Relaxed surfaces of ZnS (P63mc)

Miller indices refer to the conventional cell with roughly a = 3.8 Å, c = 50.1 Å. A slab's termination, or an adsorbate's site, needn't be the most stable one. Unless it was free, the lattice is the bulk crystal's, which may come from another functional.

A (11-20) slab (96 S and 96 Zn atoms), relaxed in r2SCAN+rVV10:
192
Lattice="6.5748 0 0 0 49.6147 0 0 0 23.4298" pbc="T T F"
S 6.467 2.313 6.818
S 0.054 8.567 6.819
S 4.435 11.639 6.828
S 2.254 14.739 6.826
S 0.069 17.835 6.826
S 4.46 20.933 6.826
S 2.28 24.031 6.826
S 0.107 27.121 6.818
S 6.521 33.374 6.819
S 2.139 36.446 6.828
S 4.321 39.546 6.826
S 6.506 42.643 6.826
S 2.114 45.74 6.826
S 4.295 48.838 6.826
S 2.224 5.402 6.86
S 4.35 30.209 6.86
Zn 6.256 0.154 7.404
Zn 1.823 3.267 7.426
Zn 0.28 6.41 7.376
Zn 4.659 9.479 7.409
Zn 2.478 12.579 7.404
Zn 0.294 15.675 7.403
Zn 4.685 18.772 7.403
Zn 2.502 21.871 7.404
Zn 0.319 24.961 7.404
Zn 4.752 28.075 7.426
Zn 6.295 31.218 7.376
Zn 1.915 34.287 7.409
Zn 4.097 37.386 7.404
Zn 6.281 40.482 7.403
Zn 1.89 43.58 7.403
Zn 4.073 46.678 7.404
Zn 5.476 3.057 8.763
Zn 3.262 6.129 8.778
Zn 1.079 9.262 8.768
Zn 5.46 12.358 8.766
Zn 3.275 15.458 8.766
Zn 1.09 18.558 8.765
Zn 5.48 21.657 8.765
Zn 3.294 24.766 8.765
Zn 1.098 27.864 8.763
Zn 3.312 30.936 8.778
Zn 5.495 34.069 8.768
Zn 1.115 37.165 8.766
Zn 3.299 40.265 8.766
Zn 5.485 43.365 8.765
Zn 1.095 46.464 8.765
Zn 3.28 49.573 8.765
S 3.271 2.286 8.894
S 5.467 5.391 8.876
S 3.268 8.47 8.893
S 1.081 11.588 8.898
S 5.47 14.685 8.896
S 3.285 17.785 8.896
S 1.1 20.884 8.895
S 5.487 23.984 8.895
S 3.304 27.093 8.894
S 1.108 30.198 8.876
S 3.307 33.277 8.893
S 5.494 36.396 8.898
S 1.105 39.493 8.896
S 3.29 42.592 8.896
S 5.475 45.692 8.895
S 1.087 48.792 8.895
S 6.549 2.282 10.724
S 2.182 5.39 10.742
S 6.569 8.495 10.725
S 4.38 11.591 10.726
S 2.196 14.694 10.728
S 0.01 17.794 10.727
S 4.4 20.894 10.728
S 2.215 23.994 10.726
S 0.026 27.089 10.724
S 4.393 30.198 10.742
S 0.006 33.303 10.725
S 2.194 36.398 10.726
S 4.379 39.501 10.728
S 6.565 42.601 10.727
S 2.175 45.701 10.728
S 4.36 48.801 10.726
Zn 2.175 3.055 10.818
Zn 6.557 6.165 10.801
Zn 4.366 9.259 10.81
Zn 2.182 12.363 10.817
Zn 6.571 15.463 10.814
Zn 4.385 18.563 10.815
Zn 2.2 21.663 10.813
Zn 0.014 24.759 10.814
Zn 4.4 27.863 10.818
Zn 0.018 30.973 10.801
Zn 2.209 34.066 10.81
Zn 4.393 37.17 10.817
Zn 0.004 40.271 10.814
Zn 2.19 43.371 10.815
Zn 4.374 46.471 10.813
Zn 6.56 49.566 10.814
Zn 5.462 3.055 12.612
Zn 3.27 6.165 12.629
Zn 1.078 9.259 12.62
Zn 5.469 12.363 12.613
Zn 3.283 15.463 12.616
Zn 1.098 18.563 12.615
Zn 5.488 21.663 12.616
Zn 3.302 24.759 12.616
Zn 1.113 27.863 12.612
Zn 3.305 30.973 12.629
Zn 5.496 34.066 12.62
Zn 1.106 37.17 12.613
Zn 3.291 40.271 12.616
Zn 5.477 43.371 12.615
Zn 1.087 46.471 12.616
Zn 3.273 49.566 12.616
S 3.262 2.282 12.706
S 5.469 5.39 12.688
S 3.282 8.495 12.705
S 1.093 11.591 12.704
S 5.483 14.694 12.702
S 3.298 17.794 12.703
S 1.113 20.894 12.702
S 5.502 23.994 12.704
S 3.313 27.089 12.706
S 1.106 30.198 12.688
S 3.293 33.303 12.705
S 5.482 36.398 12.704
S 1.092 39.501 12.702
S 3.277 42.601 12.703
S 5.462 45.701 12.702
S 1.072 48.801 12.704
S 6.558 2.286 14.535
S 6.555 8.47 14.537
S 4.369 11.588 14.532
S 2.182 14.685 14.534
S 6.572 17.785 14.534
S 4.387 20.884 14.534
S 2.2 23.984 14.534
S 0.017 27.093 14.535
S 0.019 33.277 14.537
S 2.206 36.396 14.532
S 4.392 39.493 14.534
S 0.003 42.592 14.534
S 2.188 45.692 14.534
S 4.375 48.792 14.534
S 2.18 5.391 14.554
S 4.395 30.198 14.554
Zn 2.189 3.057 14.667
Zn 6.55 6.129 14.651
Zn 4.367 9.262 14.662
Zn 2.173 12.358 14.664
Zn 6.563 15.458 14.664
Zn 4.378 18.558 14.665
Zn 2.192 21.657 14.665
Zn 0.007 24.766 14.665
Zn 4.386 27.864 14.667
Zn 0.025 30.936 14.651
Zn 2.208 34.069 14.662
Zn 4.402 37.165 14.664
Zn 0.012 40.265 14.664
Zn 2.197 43.365 14.665
Zn 4.383 46.464 14.665
Zn 6.568 49.573 14.665
Zn 2.968 0.154 16.026
Zn 5.11 3.267 16.004
Zn 1.372 9.479 16.021
Zn 5.765 12.579 16.026
Zn 3.581 15.675 16.027
Zn 1.397 18.772 16.027
Zn 5.789 21.871 16.026
Zn 3.606 24.961 16.026
Zn 1.464 28.075 16.004
Zn 5.203 34.287 16.021
Zn 0.81 37.386 16.026
Zn 2.994 40.482 16.027
Zn 5.178 43.58 16.027
Zn 0.785 46.678 16.026
Zn 3.567 6.41 16.054
Zn 3.007 31.218 16.054
S 3.18 2.313 16.612
S 5.512 5.402 16.57
S 3.341 8.567 16.611
S 1.148 11.639 16.602
S 5.541 14.739 16.604
S 3.356 17.835 16.604
S 1.173 20.933 16.604
S 5.567 24.031 16.603
S 3.395 27.121 16.612
S 1.063 30.209 16.57
S 3.234 33.374 16.611
S 5.427 36.446 16.602
S 1.034 39.546 16.604
S 3.218 42.643 16.604
S 5.402 45.74 16.604
S 1.008 48.838 16.603

A (11-21) slab (96 S and 96 Zn atoms), relaxed in r2SCAN+rVV10 with the first 72 atoms held:
192
Lattice="6.5748 0 0 3.2874 49.651 0 0 0 25.2306" pbc="T T F"
S 6.575 17.672 10.526
Zn 4.383 18.446 10.556
S 4.383 20.769 10.645
Zn 2.192 21.544 10.674
S 2.192 23.867 10.763
Zn 6.575 24.641 10.793
S 6.575 26.964 10.882
Zn 4.383 27.743 10.911
S 4.383 30.071 11.001
Zn 6.575 30.847 11.03
S 6.575 33.169 11.119
Zn 8.766 33.944 11.149
S 8.766 36.267 11.238
Zn 4.383 37.041 11.267
S 4.383 39.364 11.356
Zn 6.575 40.138 11.386
S 6.575 42.461 11.474
Zn 8.766 43.235 11.504
S 8.766 45.558 11.593
Zn 4.383 46.333 11.623
S 4.383 48.656 11.711
Zn 6.575 49.43 11.741
S 3.287 2.102 11.83
Zn 5.479 2.882 11.86
S 5.479 5.209 11.949
Zn 3.287 5.985 11.978
S 3.287 8.308 12.067
Zn 1.096 9.082 12.097
S 1.096 11.405 12.186
Zn 5.479 12.18 12.215
S 5.479 14.502 12.304
Zn 3.287 15.276 12.334
S 3.287 17.599 12.423
Zn 7.671 18.373 12.452
S 7.671 20.696 12.541
Zn 5.479 21.471 12.571
S 5.479 23.794 12.66
Zn 3.287 24.569 12.689
S 3.287 26.891 12.778
Zn 7.671 27.671 12.808
S 7.671 29.998 12.897
Zn 3.287 30.774 12.927
S 3.287 33.097 13.016
Zn 5.479 33.871 13.045
S 5.479 36.194 13.134
Zn 7.671 36.969 13.164
S 7.671 39.292 13.253
Zn 3.287 40.065 13.282
S 3.287 42.388 13.371
Zn 5.479 43.163 13.401
S 5.479 45.485 13.49
Zn 7.671 46.261 13.519
S 7.671 48.583 13.608
Zn 3.287 49.358 13.638
S 6.575 2.03 13.727
Zn 2.192 2.809 13.756
S 2.192 5.137 13.845
Zn 6.575 5.912 13.875
S 6.575 8.235 13.964
Zn 4.383 9.01 13.994
S 4.383 11.333 14.082
Zn 2.192 12.107 14.112
S 2.192 14.43 14.201
Zn 6.575 15.203 14.23
S 6.575 17.526 14.319
Zn 4.383 18.301 14.349
S 4.383 20.624 14.438
Zn 2.192 21.399 14.467
S 2.192 23.721 14.556
Zn 6.575 24.496 14.586
S 6.575 26.819 14.675
Zn 4.383 27.598 14.705
S 2.263 23.917 6.819
S 6.635 27.167 6.961
S 4.316 30.217 7.11
S 6.508 33.371 7.194
Zn 7.015 24.966 7.338
S 8.706 36.451 7.317
S 4.321 39.55 7.434
Zn 4.687 28.039 7.589
Zn 6.271 31.179 7.648
S 6.512 42.647 7.552
S 8.701 45.744 7.671
Zn 8.481 34.259 7.791
S 4.312 48.839 7.79
S 3.197 2.278 7.901
Zn 4.097 37.359 7.904
Zn 6.288 40.457 8.021
S 5.531 5.362 8.053
S 3.355 8.523 8.141
Zn 8.478 43.554 8.139
S 1.158 11.592 8.268
Zn 4.092 46.65 8.26
Zn 2.992 0.088 8.378
S 5.548 14.685 8.39
Zn 5.136 3.199 8.518
Zn 3.581 6.341 8.593
S 3.396 17.788 8.556
Zn 1.38 9.407 8.74
S 7.809 20.882 8.652
Zn 3.202 24.615 8.681
Zn 5.769 12.504 8.857
S 5.477 23.973 8.853
Zn 7.653 27.779 8.915
Zn 3.589 15.607 8.984
S 3.27 26.993 9.03
Zn 1.427 18.719 9.089
S 7.669 30.128 9.114
Zn 3.296 30.862 9.055
Zn 5.841 21.781 9.162
S 3.303 33.21 9.24
Zn 5.499 33.985 9.175
Zn 7.698 37.085 9.293
S 5.498 36.32 9.357
Zn 3.316 40.183 9.413
S 7.69 39.418 9.473
Zn 5.508 43.281 9.532
S 3.307 42.516 9.591
S 5.498 45.613 9.71
Zn 7.699 46.379 9.651
S 7.69 48.712 9.828
Zn 3.315 49.485 9.771
S 6.588 2.167 9.944
Zn 2.225 2.933 9.889
Zn 6.557 6.005 10.008
S 2.19 5.271 10.052
Zn 4.364 9.13 10.128
S 6.56 8.347 10.185
Zn 2.167 12.232 10.241
S 4.366 11.458 10.308
S 2.174 14.556 10.429
Zn 6.555 15.351 10.355
S 4.398 29.931 14.796
Zn 6.604 30.67 14.878
S 6.599 33.011 14.903
Zn 8.798 33.781 15.004
S 8.791 36.116 15.019
Zn 4.418 36.874 15.129
S 4.407 39.21 15.137
Zn 6.609 39.968 15.249
S 6.597 42.305 15.255
Zn 8.799 43.063 15.368
S 8.788 45.401 15.373
Zn 4.414 46.159 15.487
S 4.404 48.498 15.491
S 3.302 1.952 15.613
Zn 6.605 49.263 15.604
Zn 5.515 2.71 15.723
S 5.477 5.055 15.744
Zn 3.268 5.779 15.838
S 3.271 8.133 15.848
Zn 1.073 8.901 15.955
S 1.078 11.245 15.967
Zn 3.602 24.722 16.048
Zn 5.448 11.993 16.076
S 5.464 14.343 16.094
Zn 3.258 15.086 16.194
S 3.295 17.454 16.242
Zn 8.022 27.783 16.151
Zn 7.627 18.132 16.277
S 7.53 20.511 16.266
Zn 3.005 30.89 16.325
Zn 5.34 21.539 16.378
Zn 5.205 33.957 16.42
Zn 7.392 37.046 16.543
S 5.566 23.755 16.571
S 3.401 26.839 16.69
Zn 3.006 40.138 16.662
S 7.62 29.886 16.797
Zn 5.195 43.231 16.78
Zn 7.382 46.324 16.896
S 3.23 33.027 16.95
Zn 9.568 49.412 17.014
Zn 1.851 2.871 17.113
S 5.424 36.1 17.062
S 7.613 39.191 17.181
Zn 6.87 6.006 17.278
S 3.228 42.284 17.299
Zn 4.668 9.069 17.367
S 5.416 45.377 17.416
Zn 2.486 12.152 17.491
S 7.601 48.471 17.533
Zn 6.884 15.221 17.617
Zn 2.6 20.637 17.621
S 6.486 1.908 17.659
S 2.245 4.993 17.744
Zn 4.773 18.32 17.737
S 6.645 8.15 17.899
S 4.454 11.218 18.011
S 2.28 14.304 18.137
S 6.719 17.386 18.269
S 4.559 20.498 18.421

A (11-20) slab (144 S and 144 Zn atoms), relaxed in r2SCAN+rVV10 with the first 96 atoms held:
288
Lattice="6.5748 0 0 0 49.6147 0 0 0 29.1238" pbc="T T F"
Zn 3.287 -0.003 12.664
S 3.287 2.321 12.664
Zn 5.479 3.102 12.664
S 5.479 5.431 12.664
Zn 3.287 6.207 12.664
S 3.287 8.531 12.664
Zn 1.096 9.307 12.664
S 1.096 11.631 12.664
Zn 5.479 12.406 12.664
S 5.479 14.731 12.664
Zn 3.287 15.505 12.664
S 3.287 17.83 12.664
Zn 1.096 18.605 12.664
S 1.096 20.929 12.664
Zn 5.479 21.705 12.664
S 5.479 24.029 12.664
Zn 3.287 24.804 12.664
S 3.287 27.129 12.664
Zn 1.096 27.909 12.664
S 1.096 30.238 12.664
Zn 3.287 31.015 12.664
S 3.287 33.339 12.664
Zn 5.479 34.114 12.664
S 5.479 36.439 12.664
Zn 1.096 37.214 12.664
S 1.096 39.538 12.664
Zn 3.287 40.312 12.664
S 3.287 42.637 12.664
Zn 5.479 43.412 12.664
S 5.479 45.737 12.664
Zn 1.096 46.512 12.664
S 1.096 48.837 12.664
Zn 0 -0.003 14.562
S 0 2.321 14.562
Zn 2.192 3.102 14.562
S 2.192 5.431 14.562
Zn 0 6.207 14.562
S 0 8.531 14.562
Zn 4.383 9.307 14.562
S 4.383 11.631 14.562
Zn 2.192 12.406 14.562
S 2.192 14.731 14.562
Zn 0 15.505 14.562
S 0 17.83 14.562
Zn 4.383 18.605 14.562
S 4.383 20.929 14.562
Zn 2.192 21.705 14.562
S 2.192 24.029 14.562
Zn 0 24.804 14.562
S 0 27.129 14.562
Zn 4.383 27.909 14.562
S 4.383 30.238 14.562
Zn 0 31.015 14.562
S 0 33.339 14.562
Zn 2.192 34.114 14.562
S 2.192 36.439 14.562
Zn 4.383 37.214 14.562
S 4.383 39.538 14.562
Zn 0 40.312 14.562
S 0 42.637 14.562
Zn 2.192 43.412 14.562
S 2.192 45.737 14.562
Zn 4.383 46.512 14.562
S 4.383 48.837 14.562
Zn 3.287 -0.003 16.46
S 3.287 2.321 16.46
Zn 5.479 3.102 16.46
S 5.479 5.431 16.46
Zn 3.287 6.207 16.46
S 3.287 8.531 16.46
Zn 1.096 9.307 16.46
S 1.096 11.631 16.46
Zn 5.479 12.406 16.46
S 5.479 14.731 16.46
Zn 3.287 15.505 16.46
S 3.287 17.83 16.46
Zn 1.096 18.605 16.46
S 1.096 20.929 16.46
Zn 5.479 21.705 16.46
S 5.479 24.029 16.46
Zn 3.287 24.804 16.46
S 3.287 27.129 16.46
Zn 1.096 27.909 16.46
S 1.096 30.238 16.46
Zn 3.287 31.015 16.46
S 3.287 33.339 16.46
Zn 5.479 34.114 16.46
S 5.479 36.439 16.46
Zn 1.096 37.214 16.46
S 1.096 39.538 16.46
Zn 3.287 40.312 16.46
S 3.287 42.637 16.46
Zn 5.479 43.412 16.46
S 5.479 45.737 16.46
Zn 1.096 46.512 16.46
S 1.096 48.837 16.46
S 6.469 2.361 6.825
S 0.073 8.613 6.825
S 4.454 11.687 6.834
S 2.268 14.786 6.831
S 0.079 17.882 6.831
S 4.466 20.98 6.831
S 2.281 24.077 6.832
S 0.105 27.168 6.825
S 6.502 33.421 6.825
S 2.121 36.494 6.834
S 4.307 39.593 6.831
S 6.496 42.69 6.831
S 2.109 45.787 6.831
S 4.294 48.885 6.832
S 2.239 5.445 6.865
S 4.336 30.253 6.865
Zn 6.257 0.198 7.398
Zn 1.829 3.31 7.421
Zn 0.294 6.455 7.374
Zn 4.676 9.525 7.403
Zn 2.492 12.623 7.397
Zn 0.304 15.719 7.396
Zn 4.691 18.817 7.395
Zn 2.504 21.915 7.398
Zn 0.317 25.006 7.398
Zn 4.745 28.118 7.421
Zn 6.28 31.262 7.374
Zn 1.899 34.332 7.403
Zn 4.083 37.431 7.397
Zn 6.27 40.527 7.396
Zn 1.884 43.625 7.395
Zn 4.071 46.722 7.398
Zn 3.287 0 8.778
Zn 5.488 3.1 8.779
Zn 3.275 6.171 8.787
Zn 1.094 9.304 8.78
Zn 5.472 12.401 8.78
Zn 3.283 15.501 8.778
Zn 1.093 18.6 8.778
Zn 5.478 21.699 8.778
Zn 3.288 24.807 8.778
Zn 1.087 27.908 8.779
Zn 3.299 30.978 8.787
Zn 5.481 34.112 8.78
Zn 1.102 37.208 8.78
Zn 3.292 40.308 8.778
Zn 5.482 43.407 8.778
Zn 1.097 46.507 8.778
S 3.28 2.329 8.884
S 5.481 5.435 8.872
S 3.283 8.513 8.883
S 1.095 11.632 8.888
S 5.479 14.729 8.885
S 3.289 17.829 8.885
S 1.099 20.928 8.885
S 5.483 24.028 8.885
S 3.294 27.136 8.884
S 1.093 30.243 8.872
S 3.291 33.32 8.883
S 5.48 36.439 8.888
S 1.096 39.536 8.885
S 3.286 42.636 8.885
S 5.475 45.735 8.885
S 1.091 48.836 8.885
S 6.554 2.33 10.746
S 0.016 8.545 10.744
S 4.4 11.64 10.746
S 2.21 14.743 10.746
S 0.018 17.842 10.745
S 4.403 20.941 10.745
S 2.213 24.041 10.744
S 0.021 27.138 10.746
S 6.559 33.352 10.744
S 2.175 36.447 10.746
S 4.365 39.55 10.746
S 6.556 42.649 10.745
S 2.172 45.748 10.745
S 4.362 48.849 10.744
Zn 6.56 0.001 10.792
Zn 2.177 3.104 10.794
S 2.2 5.438 10.755
Zn 0.004 6.216 10.786
Zn 4.389 9.309 10.786
Zn 2.203 12.413 10.792
Zn 0.011 15.512 10.791
Zn 4.395 18.611 10.791
Zn 2.204 21.711 10.791
Zn 0.015 24.808 10.792
Zn 4.397 27.912 10.794
S 4.374 30.245 10.755
Zn 6.571 31.024 10.786
Zn 2.186 34.116 10.786
Zn 4.372 37.221 10.792
Zn 6.564 40.319 10.791
Zn 2.18 43.419 10.791
Zn 4.37 46.518 10.791
Zn 6.56 0.001 18.332
Zn 2.177 3.104 18.33
Zn 0.004 6.216 18.338
Zn 4.389 9.309 18.338
Zn 2.203 12.413 18.332
Zn 0.011 15.512 18.333
Zn 4.395 18.611 18.333
Zn 2.204 21.711 18.332
Zn 0.015 24.808 18.332
Zn 4.397 27.912 18.33
Zn 6.571 31.024 18.338
Zn 2.186 34.116 18.338
Zn 4.372 37.221 18.332
Zn 6.564 40.319 18.333
Zn 2.18 43.419 18.333
Zn 4.37 46.518 18.332
S 6.554 2.33 18.378
S 2.2 5.438 18.368
S 0.016 8.545 18.379
S 4.4 11.64 18.378
S 2.21 14.743 18.378
S 0.018 17.842 18.379
S 4.403 20.941 18.379
S 2.213 24.041 18.38
S 0.021 27.138 18.378
S 4.374 30.245 18.368
S 6.559 33.352 18.379
S 2.175 36.447 18.378
S 4.365 39.55 18.378
S 6.556 42.649 18.379
S 2.172 45.748 18.379
S 4.362 48.849 18.38
S 3.28 2.329 20.24
S 3.283 8.513 20.241
S 1.095 11.632 20.236
S 5.479 14.729 20.239
S 3.289 17.829 20.239
S 1.099 20.928 20.239
S 5.483 24.028 20.239
S 3.294 27.136 20.24
S 3.291 33.32 20.241
S 5.48 36.439 20.236
S 1.096 39.536 20.239
S 3.286 42.636 20.239
S 5.475 45.735 20.239
S 1.091 48.836 20.239
Zn 3.287 0 20.345
Zn 5.488 3.1 20.345
S 5.481 5.435 20.252
Zn 3.275 6.171 20.337
Zn 1.094 9.304 20.343
Zn 5.472 12.401 20.344
Zn 3.283 15.501 20.346
Zn 1.093 18.6 20.346
Zn 5.478 21.699 20.346
Zn 3.288 24.807 20.345
Zn 1.087 27.908 20.345
S 1.093 30.243 20.252
Zn 3.299 30.978 20.337
Zn 5.481 34.112 20.343
Zn 1.102 37.208 20.344
Zn 3.292 40.308 20.346
Zn 5.482 43.407 20.346
Zn 1.097 46.507 20.346
Zn 6.257 0.198 21.726
Zn 1.829 3.31 21.703
Zn 0.294 6.455 21.75
Zn 4.676 9.525 21.721
Zn 2.492 12.623 21.727
Zn 0.304 15.719 21.728
Zn 4.691 18.817 21.728
Zn 2.504 21.915 21.726
Zn 0.317 25.006 21.726
Zn 4.745 28.118 21.703
Zn 6.28 31.262 21.75
Zn 1.899 34.332 21.721
Zn 4.083 37.431 21.727
Zn 6.27 40.527 21.728
Zn 1.884 43.625 21.728
Zn 4.071 46.722 21.726
S 6.469 2.361 22.299
S 2.239 5.445 22.259
S 0.073 8.613 22.299
S 4.454 11.687 22.289
S 2.268 14.786 22.293
S 0.079 17.882 22.293
S 4.466 20.98 22.293
S 2.281 24.077 22.292
S 0.105 27.168 22.299
S 4.336 30.253 22.259
S 6.502 33.421 22.299
S 2.121 36.494 22.289
S 4.307 39.593 22.293
S 6.496 42.69 22.293
S 2.109 45.787 22.293
S 4.294 48.885 22.292
